Relaxed structures: MoO3 on MoTe2

In the stack, the two sheets are strained by up to about 3% to share a cell.

The stack (Mo20O36Te16), relaxed in r2SCAN+rVV10:
72
Lattice="7.2108 0 0 3.6054 11.9436 0 0 0 27.0124" pbc="T T F"
Te 3.605 1.996 6.998
Te 7.21 1.996 6.998
Te 1.801 4.979 6.987
Te 5.406 4.979 6.987
Te 3.607 7.969 6.985
Te 7.213 7.969 6.985
Te 5.407 10.961 6.995
Te 9.012 10.961 6.995
Mo 1.803 2.974 8.799
Mo 5.409 2.974 8.799
Mo 3.603 5.955 8.785
Mo 7.209 5.955 8.785
Mo 5.413 8.945 8.787
Mo 9.018 8.945 8.787
Mo 3.604 11.93 8.804
Mo 7.209 11.93 8.804
Te 3.607 2.001 10.611
Te 7.212 2.001 10.611
Te 1.795 4.991 10.6
Te 5.401 4.991 10.6
Te 3.615 7.965 10.585
Te 7.22 7.965 10.585
Te 5.405 10.948 10.612
Te 9.01 10.948 10.612
O 3.019 0.308 13.72
O 6.624 0.308 13.72
O 3.026 4.287 13.722
O 6.632 4.287 13.722
O 2.992 8.278 13.735
O 6.597 8.278 13.735
Mo 3.015 0.486 15.392
Mo 6.62 0.486 15.392
Mo 3.016 4.468 15.394
Mo 6.621 4.468 15.394
Mo 3.012 8.452 15.406
Mo 6.618 8.452 15.406
O 3.014 2.228 15.589
O 6.619 2.228 15.589
O 3.015 6.21 15.59
O 6.62 6.21 15.59
O 6.62 10.194 15.597
O 10.225 10.194 15.597
O 1.212 0.161 15.965
O 4.817 0.161 15.965
O 4.818 4.142 15.966
O 8.423 4.142 15.966
O 4.816 8.123 15.973
O 8.421 8.123 15.973
O 3.014 0.188 17.773
O 6.62 0.188 17.773
O 3.014 4.169 17.772
O 6.62 4.169 17.772
O 3.014 8.149 17.776
O 6.619 8.149 17.776
O 1.212 2.093 18.145
O 4.817 2.093 18.145
O 4.817 6.073 18.145
O 8.422 6.073 18.145
O 4.817 10.055 18.145
O 8.422 10.055 18.145
Mo 1.212 3.829 18.352
Mo 4.817 3.829 18.352
Mo 4.817 7.809 18.354
Mo 8.422 7.809 18.354
Mo 4.817 11.791 18.352
Mo 8.422 11.791 18.352
O 1.212 0.027 20.014
O 4.818 0.027 20.014
O 1.211 4.008 20.015
O 4.817 4.008 20.015
O 4.817 7.988 20.016
O 8.423 7.988 20.016
